Relaxed structures from a DFT study of cleavage through a sheet of As on Cu sites in the (111) plane of Cu (Fm-3m); 4.52 As per nm² or 1 per 4 primitive cells of the plane, neutral cell, cut between atomic planes 2.06 Å apart

They can include metastable forms, forms that only their symmetry keeps from distorting, and reference structures, such as a clean host or a free molecule. Many lattices were held, and may come from another functional. Learned potentials proposed many of the starting structures, and made any amorphous part.

A slab (1 As and 27 Cu atoms), relaxed in r2SCAN with the first 4 atoms held:
28
Lattice="5.0534 0 0 2.5267 4.3764 0 0 0 24.9" pbc="T T F"
Cu 1.263 0.73 12.439
Cu 3.79 0.73 12.439
Cu 2.526 2.918 12.439
Cu 5.053 2.918 12.439
Cu 1.263 0.73 6.296
Cu 3.79 0.731 6.296
Cu 2.527 2.918 6.296
Cu 5.052 2.918 6.296
Cu 2.526 1.459 8.336
Cu 5.053 1.459 8.336
Cu 3.79 3.648 8.336
Cu 6.316 3.647 8.339
Cu 0.001 0.001 10.387
Cu 2.525 0.001 10.387
Cu 1.263 2.187 10.387
Cu 3.79 2.189 10.386
Cu 2.525 1.459 14.489
Cu 5.054 1.459 14.489
Cu 3.79 3.648 14.489
Cu 6.316 3.647 14.523
Cu 3.79 2.189 16.521
Cu 0.009 0.006 16.562
Cu 2.517 0.006 16.562
Cu 1.263 2.177 16.562
Cu 3.79 0.734 18.609
Cu 2.53 2.916 18.609
Cu 5.05 2.916 18.609
As 1.263 0.73 18.887

A periodic cell of the crystal with a sheet of the guest (Cu27As), relaxed in r2SCAN with its height free:
{"group": "R-3m", "cell": {"a": 5.053, "c": 43.72}, "sites": [["As", "3a", 0, 0, 0], ["Cu", "6c", 0, 0, 0.1431], ["Cu", "6c", 0, 0, 0.2844], ["Cu", "6c", 0, 0, 0.4293], ["Cu", "9e", 0, 0.5, 0], ["Cu", "18h", 0.0002, 0.5001, 0.1431], ["Cu", "18h", 0.0003, 0.5002, 0.5707], ["Cu", "18h", 0.0033, 0.5017, 0.2846]]}
